Relaxed crystal structures

Ni25Si9 (P-3), relaxed in r2SCAN:
{"group": "P-3", "cell": {"a": 6.621, "c": 9.528}, "sites": [["Ni", "1a", 0, 0, 0], ["Ni", "2c", 0, 0, 0.2553], ["Ni", "2d", "1/3", "2/3", 0.1102], ["Ni", "2d", "1/3", "2/3", 0.7365], ["Ni", "6g", 0.0449, 0.3429, 0.5747], ["Ni", "6g", 0.0657, 0.6863, 0.9328], ["Ni", "6g", 0.0718, 0.4, 0.3119], ["Si", "1b", 0, 0, 0.5], ["Si", "2d", "1/3", "2/3", 0.4752], ["Si", "6g", 0.0078, 0.6711, 0.1775]]}

Ni13Zn3 (Amm2), relaxed in r2SCAN:
{"group": "Amm2", "cell": {"a": 7.078, "b": 6.962, "c": 7.079}, "sites": [["Ni", "2a", 0, 0, 0], ["Ni", "2a", 0, 0, 0.4892], ["Ni", "2b", 0.5, 0, 0.003], ["Ni", "4c", 0.2473, 0, 0.2439], ["Ni", "4d", 0, 0.2463, 0.2463], ["Ni", "4e", 0.5, 0.2492, 0.2431], ["Ni", "8f", 0.247, 0.2486, 0.9962], ["Zn", "2b", 0.5, 0, 0.488], ["Zn", "4c", 0.2463, 0, 0.7486]]}

Ni13Zn3 (I4/mmm), relaxed in r2SCAN:
{"group": "I4/mmm", "cell": {"a": 5.001, "c": 13.935}, "sites": [["Ni", "2a", 0, 0, 0], ["Ni", "4c", 0, 0.5, 0], ["Ni", "4e", 0, 0, 0.2532], ["Ni", "16m", 0.2465, 0.2465, 0.1239], ["Zn", "2b", 0, 0, 0.5], ["Zn", "4d", 0, 0.5, 0.25]]}

CeNiPb (Pnma), relaxed in r2SCAN:
{"group": "Pnma", "cell": {"a": 7.552, "b": 4.722, "c": 7.639}, "sites": [["Ce", "4c", 0.0221, 0.25, 0.7018], ["Ni", "4c", 0.2977, 0.25, 0.4292], ["Pb", "4c", 0.186, 0.25, 0.0951]]}

Tb2Ni2Al (Cmmm), relaxed in r2SCAN:
{"group": "Cmmm", "cell": {"a": 3.843, "b": 13.563, "c": 3.681}, "sites": [["Tb", "4i", 0, 0.1322, 0], ["Ni", "4j", 0, 0.3043, 0.5], ["Al", "2c", 0.5, 0, 0.5]]}
